Relaxed surfaces of Sr2CdSnAgBi (P3m1)

Miller indices refer to the conventional cell with roughly a = 4.9 Å, c = 8.2 Å. A slab's termination, or an adsorbate's site, needn't be the most stable one. Unless it was free, the lattice is the bulk crystal's, which may come from another functional.

A (01-12) slab (5 Ag, 5 Bi, 5 Cd, 5 Sn and 10 Sr atoms), relaxed in r2SCAN+rVV10 with the first 8 atoms held:
30
Lattice="4.9335 0 0 0 11.8302 0 0 0 28.6161" pbc="T T F"
Sn 2.467 6.356 12.052
Cd 2.467 8.808 13.61
Bi 0 2.543 13.974
Sr 2.467 0.295 14.263
Sr 0 6.161 14.314
Ag 2.467 4.124 14.383
Sn 0 9.442 15.007
Cd 0 0.063 16.564
Cd 2.467 2.064 8.08
Bi 0 8.038 8.115
Sr 2.467 5.758 8.236
Sr 0 11.573 8.314
Ag 2.467 9.179 8.997
Sn 0 3.254 9.054
Cd 0 5.84 10.561
Bi 2.467 11.379 10.909
Ag 0 1.144 11.28
Sr 2.467 3.148 11.393
Sr 0 9.115 11.402
Bi 2.467 5.611 16.944
Sr 0 3.312 17.185
Sr 2.467 8.922 17.217
Sn 2.467 0.706 17.956
Ag 0 6.335 18.478
Cd 2.467 3.226 19.537
Ag 2.467 10.397 19.846
Bi 0 8.896 20.045
Sr 0 0.673 20.244
Sn 0 4.199 20.603
Sr 2.467 6.567 20.695

A (01-12) slab (10 Ag, 10 Bi, 10 Cd, 10 Sn and 20 Sr atoms), relaxed in r2SCAN+rVV10 with the first 26 atoms held:
60
Lattice="9.8671 0 0 0 11.8302 0 0 0 30.1738" pbc="T T F"
Sn 2.467 6.356 12.052
Sn 7.4 6.356 12.052
Cd 2.467 8.808 13.61
Cd 7.4 8.808 13.61
Bi 0 2.543 13.974
Bi 4.934 2.543 13.974
Sr 2.467 0.295 14.263
Sr 7.4 0.295 14.263
Sr 0 6.161 14.314
Sr 4.934 6.161 14.314
Ag 2.467 4.124 14.383
Ag 7.4 4.124 14.383
Sn 0 9.442 15.007
Sn 4.934 9.442 15.007
Cd 0 0.063 16.564
Cd 4.934 0.063 16.564
Bi 2.467 5.63 16.929
Bi 7.4 5.63 16.929
Sr 0 3.381 17.218
Sr 4.934 3.381 17.218
Ag 0 7.21 17.338
Ag 4.934 7.21 17.338
Sr 2.467 9.248 17.269
Sr 7.4 9.248 17.269
Sn 2.467 0.698 17.961
Sn 7.4 0.698 17.961
Bi 4.949 8.106 8.059
Bi 9.852 8.104 8.06
Cd 2.466 2.319 8.157
Sr 7.4 5.735 8.211
Sr 2.467 5.852 8.287
Sr 0.017 11.659 8.425
Sr 4.916 11.659 8.426
Ag 2.466 9.245 8.945
Sn 5.003 3.223 9.012
Sn 9.796 3.224 9.01
Ag 7.401 9.249 8.959
Cd 4.925 5.749 10.572
Cd 0.008 5.75 10.569
Bi 2.466 11.348 10.97
Bi 7.401 11.348 10.973
Ag 0.008 1.145 11.32
Ag 4.925 1.143 11.323
Sr 7.401 3.113 11.307
Sr 2.466 3.159 11.408
Sr 0.002 9.035 11.371
Sr 4.931 9.037 11.369
Cd 2.479 3.089 19.666
Cd 7.388 3.09 19.663
Bi 0 8.735 20.028
Bi 4.934 8.902 19.956
Ag 2.457 10.35 19.992
Ag 7.41 10.351 19.991
Sr 2.908 6.348 20.149
Sr 6.96 6.348 20.151
Sr 0 0.506 20.284
Sr 4.934 0.571 20.317
Sn 4.934 3.829 20.889
Sn -0.001 3.581 21.11
Cd 0.001 6.25 21.523

A (0001) slab (2 Ag, 2 Bi, 2 Cd, 2 Sn and 4 Sr atoms), relaxed in r2SCAN+rVV10 with the first 4 atoms held:
12
Lattice="4.9335 0 0 -2.4668 4.2726 0 0 0 29.9402" pbc="T T F"
Sn 2.467 1.424 13.488
Cd 0 2.848 14.059
Sr 0 0 15.881
Bi 0 2.848 17.645
Sr 0 0 7.745
Bi 0 2.848 9.413
Ag 2.467 1.424 10.352
Sr 0 0 11.768
Ag 2.467 1.424 18.542
Sr 0 0 19.954
Sn 2.467 1.424 21.61
Cd 0 2.848 22.008

A (10-12) slab (5 Ag, 5 Bi, 5 Cd, 5 Sn and 10 Sr atoms), relaxed in r2SCAN+rVV10 with the first 8 atoms held:
30
Lattice="4.9335 0 0 0 11.8302 0 0 0 28.78" pbc="T T F"
Ag 2.467 11.325 12.216
Bi 2.467 8.716 13.61
Cd 0 3.15 13.974
Sr 2.467 5.439 14.306
Sr 0 11.305 14.255
Sn 2.467 1.726 14.547
Ag 0 8.239 15.171
Bi 0 5.63 16.564
Bi 2.467 2.661 7.543
Sr 0 4.986 8.087
Cd 0 8.766 8.18
Sn 2.467 7.538 8.374
Sr 2.467 11.235 8.45
Ag 0 1.806 8.709
Bi 0 11.592 10.718
Cd 2.467 6.025 10.822
Sr 2.467 2.486 11.028
Sr 0 8.308 11.425
Sn 0 4.828 11.666
Cd 2.467 0.1 16.982
Sr 0 2.46 17.115
Sr 2.467 8.22 17.167
Sn 0 10.584 17.786
Ag 2.467 5.179 18.247
Bi 2.467 2.424 19.635
Cd 0 8.268 19.66
Ag 0 0.893 19.76
Sr 2.467 10.69 20.284
Sr 0 4.854 20.4
Sn 2.467 7.166 20.513

A (01-13) slab (5 Ag, 5 Bi, 5 Cd, 5 Sn and 10 Sr atoms), relaxed in r2SCAN+rVV10 with the first 11 atoms held:
30
Lattice="4.9335 0 0 -2.4668 15.2062 0 0 0 26.89" pbc="T T F"
Sn 2.467 6.945 11.246
Bi 0 15.184 11.574
Ag 0 1.608 11.668
Cd 2.467 9.653 12.298
Sr 2.467 13.035 12.294
Sr 0 7.195 13.503
Sn 0 10.547 13.545
Bi 0 3.579 13.872
Ag 2.467 5.209 13.966
Sr 2.467 1.43 14.592
Cd 0 13.255 14.596
Cd 2.467 2.299 8.092
Sr 2.467 15.003 8.941
Sn 0 3.133 9.07
Bi 2.467 11.523 9.227
Ag 0 12.814 9.891
Sr 0 9.398 9.954
Cd 0 5.832 10.145
Sr 2.467 3.615 11.259
Sr 2.467 10.612 15.647
Sn 2.467 14.081 15.851
Bi 2.467 7.118 16.236
Ag 0 8.701 16.521
Sr 0 4.811 17.031
Cd 0 1.496 17.128
Sn 2.467 2.616 18.019
Ag 2.467 12.292 18.12
Sr 0 14.418 18.149
Bi 0 10.822 18.658
Sr 2.467 8.733 19.084
